Relaxed structures from a DFT study of Si2Cl6 adsorbed on bare amorphous InGaZnO4

They can include metastable forms and reference structures, such as a clean host or a free molecule. Learned potentials proposed many of the starting structures, and made any amorphous part.

A slab (Cl6Ga12H6In12O51Si2Zn12), relaxed in r2SCAN+rVV10 with the first 49 atoms held:
101
Lattice="10.829 0 0 0.3179 10.7511 0 0 0 32" pbc="T T F"
H 6.159 1.301 5.038
H 9.985 6.903 5
O 6.706 1.677 5.732
H 1.831 8.44 5.737
O 10.09 6.826 5.95
H 6.772 5.285 6.134
O 8.868 9.608 6.05
O 2.513 8.651 6.381
H 3.297 10.146 6.561
Zn 3.717 7.121 6.902
Zn 6.086 3.032 7.03
O 6.423 4.947 6.963
O 2.601 5.678 7.016
In 7.698 0.346 7.124
Zn 0.766 6.134 7.088
Ga 9.493 8.29 7.071
O 3.888 10.652 7.162
O 5.386 7.717 7.442
O 4.489 2.702 8.114
O 0.259 7.92 8.051
O 1.716 3.176 8.243
Zn 1.709 9.127 8.236
Ga 4.83 9.322 8.173
O 7.258 2.042 8.269
In 2.622 1.39 8.402
H 9.552 5.044 8.396
O 10.501 5.272 8.447
O 8.415 7.617 8.45
O 6.345 10.305 8.376
In 3.377 4.463 8.578
In 6.727 6.307 8.645
O 9.246 10.389 8.787
O 0.994 0.127 8.881
O 3.435 8.629 9.243
In 5.629 1.426 9.6
O 8.09 4.944 9.619
O 4.987 5.459 9.582
Ga 10.218 0.599 9.681
O 9.913 2.411 9.734
Zn 8.079 2.971 9.749
In 10.23 7.105 9.838
In 7.68 9.351 9.783
In 0.573 3.853 9.89
O 3.678 0.929 10.12
O 2.184 5.177 10.183
Zn 4.381 7.154 10.381
O 6.287 7.765 10.385
O 6.467 2.804 10.964
Zn 2.419 8.977 10.968
O 0.595 8.457 10.935
O 6.56 0.07 10.99
O 10.425 5.531 11.194
O 8.81 8.301 11.244
Zn 5.686 4.554 11.294
O 1.518 2.473 11.426
Ga 8.695 4.985 11.425
O 9.989 0.324 11.524
Ga 2.942 1.268 11.804
O 3.218 7.3 11.91
Ga 7.106 7.5 12.117
Ga 10.222 9.296 12.058
In 2.37 5.364 12.232
O 7.149 5.654 12.156
O 9.028 3.417 12.33
O 2.886 10.256 12.287
In 6.459 1.223 12.64
O 4.266 4.562 12.616
In 10.679 2.043 12.655
O 4.388 1.68 12.886
O 5.767 8.381 13.22
Zn 3.875 8.48 13.335
O 8.226 7.776 13.654
O 1.21 4.662 13.807
O 10.712 9.584 13.821
O 6.558 2.91 13.941
Ga 4.711 3.271 13.861
O 1.41 1.494 14.023
Zn 1.909 10.406 14.012
Ga 8.301 3.374 14.072
O 7.623 10.661 14.09
O 9.438 1.96 14.416
Ga 6.976 9.016 14.454
Zn 9.124 0.115 14.704
O 2.529 8.73 14.669
Zn 0.821 8.091 14.818
O 8.858 4.944 14.889
Ga 8.66 6.793 15.117
Ga 10.777 5.012 15.179
In 1.977 3.055 15.26
O 10.49 6.829 15.436
O 3.927 3.317 15.451
Cl 5.041 9.977 15.939
O 7.598 8.107 16.047
O 0.525 3.85 16.388
Cl 9.782 9.857 16.858
Cl 6.573 1.393 17.6
Si 8.042 8.694 17.622
Si 6.238 10.222 17.689
Cl 8.581 6.703 18.094
Cl 4.915 9.984 19.203
Cl 8.445 9.358 19.63

A slab (Cl6Ga12H6In12O51Si2Zn12), relaxed in r2SCAN+rVV10 with the first 49 atoms held:
101
Lattice="10.829 0 0 0.3179 10.7511 0 0 0 32" pbc="T T F"
H 6.159 1.301 5.038
H 9.985 6.903 5
O 6.706 1.677 5.732
H 1.831 8.44 5.737
O 10.09 6.826 5.95
H 6.772 5.285 6.134
O 8.868 9.608 6.05
O 2.513 8.651 6.381
H 3.297 10.146 6.561
Zn 3.717 7.121 6.902
Zn 6.086 3.032 7.03
O 6.423 4.947 6.963
O 2.601 5.678 7.016
In 7.698 0.346 7.124
Zn 0.766 6.134 7.088
Ga 9.493 8.29 7.071
O 3.888 10.652 7.162
O 5.386 7.717 7.442
O 4.489 2.702 8.114
O 0.259 7.92 8.051
O 1.716 3.176 8.243
Zn 1.709 9.127 8.236
Ga 4.83 9.322 8.173
O 7.258 2.042 8.269
In 2.622 1.39 8.402
H 9.552 5.044 8.396
O 10.501 5.272 8.447
O 8.415 7.617 8.45
O 6.345 10.305 8.376
In 3.377 4.463 8.578
In 6.727 6.307 8.645
O 9.246 10.389 8.787
O 0.994 0.127 8.881
O 3.435 8.629 9.243
In 5.629 1.426 9.6
O 8.09 4.944 9.619
O 4.987 5.459 9.582
Ga 10.218 0.599 9.681
O 9.913 2.411 9.734
Zn 8.079 2.971 9.749
In 10.23 7.105 9.838
In 7.68 9.351 9.783
In 0.573 3.853 9.89
O 3.678 0.929 10.12
O 2.184 5.177 10.183
Zn 4.381 7.154 10.381
O 6.287 7.765 10.385
O 6.467 2.804 10.964
Zn 2.419 8.977 10.968
O 6.552 0.068 10.985
O 0.6 8.435 10.972
O 10.428 5.525 11.194
O 8.822 8.299 11.217
Zn 5.694 4.557 11.291
O 1.51 2.466 11.428
Ga 8.702 4.975 11.425
O 9.995 0.305 11.524
Ga 2.94 1.271 11.804
O 3.224 7.307 11.915
Ga 7.114 7.497 12.101
Ga 10.218 9.282 12.084
In 2.379 5.373 12.229
O 7.162 5.652 12.161
O 9.031 3.396 12.316
O 2.878 10.26 12.292
In 6.451 1.226 12.633
O 4.274 4.569 12.61
In 10.673 2.016 12.658
O 4.382 1.689 12.891
O 5.762 8.352 13.218
Zn 3.874 8.481 13.351
O 8.272 7.814 13.599
O 1.24 4.689 13.82
O 6.562 2.913 13.938
Ga 4.719 3.286 13.86
O 10.705 9.592 13.86
O 1.411 1.508 14.033
Zn 1.912 10.421 14.023
O 7.597 10.642 14.05
Ga 8.31 3.362 14.059
O 9.423 1.934 14.412
Ga 6.968 8.996 14.434
Zn 9.074 0.097 14.75
O 2.555 8.761 14.705
O 8.899 4.948 14.821
Zn 0.851 8.1 14.831
Ga 8.696 6.788 15.028
Ga 10.8 5.025 15.178
In 1.99 3.068 15.262
O 10.502 6.846 15.445
O 3.938 3.345 15.452
O 7.541 7.949 15.972
O 0.535 3.864 16.392
Cl 5.61 9.746 16.483
Cl 9.246 9.936 16.966
Cl 5.64 5.615 17.383
Si 7.292 8.789 17.466
Cl 8.849 5.724 18.152
Si 7.036 6.665 18.454
Cl 7.15 9.963 19.212
Cl 6.576 6.578 20.423

A slab (Cl6Ga12H6In12O51Si2Zn12), relaxed in r2SCAN+rVV10 with the first 49 atoms held:
101
Lattice="10.829 0 0 0.3179 10.7511 0 0 0 32" pbc="T T F"
H 6.159 1.301 5.038
H 9.985 6.903 5
O 6.706 1.677 5.732
H 1.831 8.44 5.737
O 10.09 6.826 5.95
H 6.772 5.285 6.134
O 8.868 9.608 6.05
O 2.513 8.651 6.381
H 3.297 10.146 6.561
Zn 3.717 7.121 6.902
Zn 6.086 3.032 7.03
O 6.423 4.947 6.963
O 2.601 5.678 7.016
In 7.698 0.346 7.124
Zn 0.766 6.134 7.088
Ga 9.493 8.29 7.071
O 3.888 10.652 7.162
O 5.386 7.717 7.442
O 4.489 2.702 8.114
O 0.259 7.92 8.051
O 1.716 3.176 8.243
Zn 1.709 9.127 8.236
Ga 4.83 9.322 8.173
O 7.258 2.042 8.269
In 2.622 1.39 8.402
H 9.552 5.044 8.396
O 10.501 5.272 8.447
O 8.415 7.617 8.45
O 6.345 10.305 8.376
In 3.377 4.463 8.578
In 6.727 6.307 8.645
O 9.246 10.389 8.787
O 0.994 0.127 8.881
O 3.435 8.629 9.243
In 5.629 1.426 9.6
O 8.09 4.944 9.619
O 4.987 5.459 9.582
Ga 10.218 0.599 9.681
O 9.913 2.411 9.734
Zn 8.079 2.971 9.749
In 10.23 7.105 9.838
In 7.68 9.351 9.783
In 0.573 3.853 9.89
O 3.678 0.929 10.12
O 2.184 5.177 10.183
Zn 4.381 7.154 10.381
O 6.287 7.765 10.385
O 6.467 2.804 10.964
Zn 2.419 8.977 10.968
O 6.548 0.065 11.006
O 0.612 8.412 10.979
O 10.434 5.521 11.207
O 8.831 8.291 11.182
Zn 5.71 4.557 11.27
O 1.508 2.473 11.402
Ga 8.689 5.007 11.424
O 9.973 0.279 11.508
Ga 2.929 1.274 11.793
O 3.242 7.31 11.935
O 7.14 5.668 12.148
Ga 7.132 7.521 12.133
Ga 10.21 9.245 12.081
In 2.401 5.377 12.218
O 8.984 3.392 12.255
O 2.888 10.265 12.274
In 10.626 2.022 12.568
O 4.276 4.567 12.58
In 6.395 1.159 12.689
O 4.336 1.692 12.936
O 5.828 8.434 13.249
Zn 3.939 8.49 13.36
O 8.371 7.8 13.569
O 1.267 4.588 13.819
O 10.719 9.617 13.824
O 6.527 2.888 13.947
Ga 4.705 3.316 13.857
O 1.334 1.49 13.959
Ga 8.265 3.374 14.005
Zn 1.908 10.407 13.988
O 7.567 10.655 14.205
O 9.443 2.001 14.364
Ga 7.107 8.914 14.525
Zn 9.107 0.159 14.673
O 8.886 4.989 14.658
O 2.592 8.774 14.69
Zn 0.876 8.145 14.827
Ga 10.734 5.093 14.919
In 1.979 2.937 15.213
Ga 8.625 6.827 15.165
O 10.527 6.856 15.326
O 3.858 3.491 15.417
O 7.476 7.932 16.02
O 0.311 3.831 16.264
Cl 10.3 10.281 16.825
Cl 2.168 0.995 17.143
Cl 8.265 2.687 17.344
Si 10.19 3.522 17.612
Cl 9.324 5.524 17.746
Si 0.147 1.188 17.858
Cl 0.402 3.794 19.402
Cl 0.207 0.35 19.715

A slab (Cl6Ga12H6In12O51Si2Zn12), relaxed in r2SCAN+rVV10 with the first 49 atoms held:
101
Lattice="10.829 0 0 0.3179 10.7511 0 0 0 32" pbc="T T F"
H 6.159 1.301 5.038
H 9.985 6.903 5
O 6.706 1.677 5.732
H 1.831 8.44 5.737
O 10.09 6.826 5.95
H 6.772 5.285 6.134
O 8.868 9.608 6.05
O 2.513 8.651 6.381
H 3.297 10.146 6.561
Zn 3.717 7.121 6.902
Zn 6.086 3.032 7.03
O 6.423 4.947 6.963
O 2.601 5.678 7.016
In 7.698 0.346 7.124
Zn 0.766 6.134 7.088
Ga 9.493 8.29 7.071
O 3.888 10.652 7.162
O 5.386 7.717 7.442
O 4.489 2.702 8.114
O 0.259 7.92 8.051
O 1.716 3.176 8.243
Zn 1.709 9.127 8.236
Ga 4.83 9.322 8.173
O 7.258 2.042 8.269
In 2.622 1.39 8.402
H 9.552 5.044 8.396
O 10.501 5.272 8.447
O 8.415 7.617 8.45
O 6.345 10.305 8.376
In 3.377 4.463 8.578
In 6.727 6.307 8.645
O 9.246 10.389 8.787
O 0.994 0.127 8.881
O 3.435 8.629 9.243
In 5.629 1.426 9.6
O 8.09 4.944 9.619
O 4.987 5.459 9.582
Ga 10.218 0.599 9.681
O 9.913 2.411 9.734
Zn 8.079 2.971 9.749
In 10.23 7.105 9.838
In 7.68 9.351 9.783
In 0.573 3.853 9.89
O 3.678 0.929 10.12
O 2.184 5.177 10.183
Zn 4.381 7.154 10.381
O 6.287 7.765 10.385
O 6.467 2.804 10.964
Zn 2.419 8.977 10.968
O 0.563 8.48 10.926
O 6.602 0.104 10.952
O 10.422 5.548 11.199
Zn 5.717 4.577 11.296
O 1.514 2.489 11.416
Ga 8.691 5.006 11.43
O 8.754 8.319 11.395
O 10.005 0.329 11.534
Ga 2.925 1.277 11.794
O 3.188 7.296 11.893
Ga 10.228 9.313 12.085
In 2.383 5.353 12.225
O 7.175 5.712 12.183
Ga 7.079 7.564 12.173
O 9.025 3.419 12.307
O 2.816 10.284 12.269
In 6.427 1.25 12.6
O 4.293 4.597 12.613
In 10.687 2.06 12.652
O 4.361 1.707 12.878
O 5.7 8.589 12.983
Zn 3.85 8.497 13.308
O 1.224 4.583 13.762
O 6.549 2.927 13.92
Ga 4.714 3.298 13.854
O 10.665 9.546 13.878
O 1.403 1.491 14.023
Ga 8.297 3.34 14.047
O 7.885 7.798 14.018
Zn 1.908 10.414 14.031
O 7.558 10.681 14
O 9.424 1.923 14.389
Ga 6.669 9.166 14.448
Zn 9.046 0.08 14.6
O 2.547 8.748 14.647
O 8.895 4.876 14.861
Zn 0.869 8.071 14.867
Ga 10.805 4.959 15.122
Ga 8.651 6.689 15.196
In 2.011 3.023 15.262
O 10.516 6.774 15.336
O 3.947 3.348 15.451
Cl 5.458 9.236 16.206
O 0.542 3.82 16.364
O 8.099 7.225 16.846
Cl 8.995 10.203 17.003
Cl 1.427 8.631 17.574
Si 8.667 8.271 17.887
Cl 0.239 5.796 18.834
Si 10.786 7.797 18.768
Cl 7.376 8.606 19.408
Cl 10.996 8.626 20.611

A slab (Cl6Ga12H6In12O51Si2Zn12), relaxed in r2SCAN+rVV10 with the first 49 atoms held:
101
Lattice="10.829 0 0 0.3179 10.7511 0 0 0 32" pbc="T T F"
H 6.159 1.301 5.038
H 9.985 6.903 5
O 6.706 1.677 5.732
H 1.831 8.44 5.737
O 10.09 6.826 5.95
H 6.772 5.285 6.134
O 8.868 9.608 6.05
O 2.513 8.651 6.381
H 3.297 10.146 6.561
Zn 3.717 7.121 6.902
Zn 6.086 3.032 7.03
O 6.423 4.947 6.963
O 2.601 5.678 7.016
In 7.698 0.346 7.124
Zn 0.766 6.134 7.088
Ga 9.493 8.29 7.071
O 3.888 10.652 7.162
O 5.386 7.717 7.442
O 4.489 2.702 8.114
O 0.259 7.92 8.051
O 1.716 3.176 8.243
Zn 1.709 9.127 8.236
Ga 4.83 9.322 8.173
O 7.258 2.042 8.269
In 2.622 1.39 8.402
H 9.552 5.044 8.396
O 10.501 5.272 8.447
O 8.415 7.617 8.45
O 6.345 10.305 8.376
In 3.377 4.463 8.578
In 6.727 6.307 8.645
O 9.246 10.389 8.787
O 0.994 0.127 8.881
O 3.435 8.629 9.243
In 5.629 1.426 9.6
O 8.09 4.944 9.619
O 4.987 5.459 9.582
Ga 10.218 0.599 9.681
O 9.913 2.411 9.734
Zn 8.079 2.971 9.749
In 10.23 7.105 9.838
In 7.68 9.351 9.783
In 0.573 3.853 9.89
O 3.678 0.929 10.12
O 2.184 5.177 10.183
Zn 4.381 7.154 10.381
O 6.287 7.765 10.385
O 6.467 2.804 10.964
Zn 2.419 8.977 10.968
O 0.562 8.477 10.932
O 6.595 0.095 10.968
O 10.427 5.551 11.2
Zn 5.725 4.578 11.285
O 1.516 2.483 11.416
Ga 8.7 5.001 11.431
O 8.748 8.32 11.395
O 9.999 0.326 11.527
Ga 2.924 1.27 11.8
O 3.185 7.308 11.893
Ga 10.222 9.315 12.082
In 2.381 5.368 12.222
O 7.181 5.705 12.181
Ga 7.079 7.549 12.168
O 9.019 3.384 12.252
O 2.81 10.278 12.292
In 6.409 1.259 12.604
In 10.691 2.046 12.646
O 4.293 4.61 12.584
O 4.349 1.717 12.891
O 5.676 8.539 12.986
Zn 3.817 8.481 13.342
Ga 4.71 3.329 13.84
O 1.244 4.652 13.784
O 6.545 2.956 13.886
O 10.631 9.571 13.875
O 1.407 1.51 14.037
Ga 8.301 3.338 14.001
O 7.921 7.815 14.027
Zn 1.917 10.431 14.074
O 7.473 10.728 14.095
O 9.415 1.919 14.358
Ga 6.669 9.138 14.412
Zn 9.002 0.098 14.6
O 8.946 4.888 14.713
O 2.478 8.727 14.673
Zn 0.781 8.054 14.801
Ga 10.803 5.009 15.129
Ga 8.566 6.638 15.243
In 2.01 3.058 15.273
O 3.944 3.434 15.431
O 10.438 6.814 15.426
O 5.541 9.149 15.819
O 0.537 3.861 16.364
Cl 9.04 10.138 16.96
Cl 3.521 0.535 17.085
Cl 7.026 2.263 17.075
Cl 7.508 6.698 17.098
Si 5.371 9.911 17.197
Si 7.002 0.368 17.781
Cl 4.934 8.67 18.74
Cl 7.356 0.358 19.774

A slab (Cl6Ga12H6In12O51Si2Zn12), relaxed in r2SCAN+rVV10 with the first 49 atoms held:
101
Lattice="10.829 0 0 0.3179 10.7511 0 0 0 32" pbc="T T F"
H 6.159 1.301 5.038
H 9.985 6.903 5
O 6.706 1.677 5.732
H 1.831 8.44 5.737
O 10.09 6.826 5.95
H 6.772 5.285 6.134
O 8.868 9.608 6.05
O 2.513 8.651 6.381
H 3.297 10.146 6.561
Zn 3.717 7.121 6.902
Zn 6.086 3.032 7.03
O 6.423 4.947 6.963
O 2.601 5.678 7.016
In 7.698 0.346 7.124
Zn 0.766 6.134 7.088
Ga 9.493 8.29 7.071
O 3.888 10.652 7.162
O 5.386 7.717 7.442
O 4.489 2.702 8.114
O 0.259 7.92 8.051
O 1.716 3.176 8.243
Zn 1.709 9.127 8.236
Ga 4.83 9.322 8.173
O 7.258 2.042 8.269
In 2.622 1.39 8.402
H 9.552 5.044 8.396
O 10.501 5.272 8.447
O 8.415 7.617 8.45
O 6.345 10.305 8.376
In 3.377 4.463 8.578
In 6.727 6.307 8.645
O 9.246 10.389 8.787
O 0.994 0.127 8.881
O 3.435 8.629 9.243
In 5.629 1.426 9.6
O 8.09 4.944 9.619
O 4.987 5.459 9.582
Ga 10.218 0.599 9.681
O 9.913 2.411 9.734
Zn 8.079 2.971 9.749
In 10.23 7.105 9.838
In 7.68 9.351 9.783
In 0.573 3.853 9.89
O 3.678 0.929 10.12
O 2.184 5.177 10.183
Zn 4.381 7.154 10.381
O 6.287 7.765 10.385
O 6.467 2.804 10.964
Zn 2.419 8.977 10.968
O 6.551 0.069 11.009
O 0.606 8.429 10.967
O 10.404 5.503 11.161
O 8.828 8.3 11.181
Zn 5.69 4.561 11.271
O 1.524 2.44 11.408
Ga 8.687 4.975 11.429
O 9.983 0.311 11.534
Ga 2.939 1.262 11.783
O 3.244 7.32 11.921
Ga 7.135 7.502 12.122
Ga 10.208 9.262 12.072
In 2.331 5.416 12.235
O 7.143 5.643 12.164
O 8.968 3.369 12.328
O 2.879 10.271 12.275
In 10.668 2.089 12.6
O 4.241 4.58 12.582
In 6.43 1.172 12.687
O 4.348 1.662 12.935
O 5.826 8.397 13.254
Zn 3.935 8.444 13.379
O 1.002 4.707 13.58
O 8.379 7.768 13.551
Ga 4.657 3.287 13.78
O 10.678 9.557 13.838
Zn 1.865 10.363 13.946
O 6.511 2.899 13.968
O 1.217 1.437 14.09
Ga 8.249 3.447 14.069
O 7.556 10.626 14.203
O 9.412 2.026 14.518
Ga 7.107 8.868 14.524
Zn 9.076 0.066 14.7
O 2.551 8.735 14.66
O 8.922 4.942 14.873
Zn 0.842 8.087 14.87
Ga 10.91 5.055 15.095
Ga 8.669 6.795 15.123
O 3.82 3.525 15.361
O 10.513 6.829 15.504
In 0.377 2.073 15.846
O 7.496 7.878 16.003
O 0.524 3.949 16.442
Cl 10.177 0.027 16.809
Si 3.857 3.143 16.892
Cl 2.719 6.505 16.952
Cl 2.652 1.424 17.244
Cl 5.703 2.518 17.511
Si 3.123 4.939 18.214
Cl 1.559 4.522 19.429
Cl 4.691 5.532 19.375
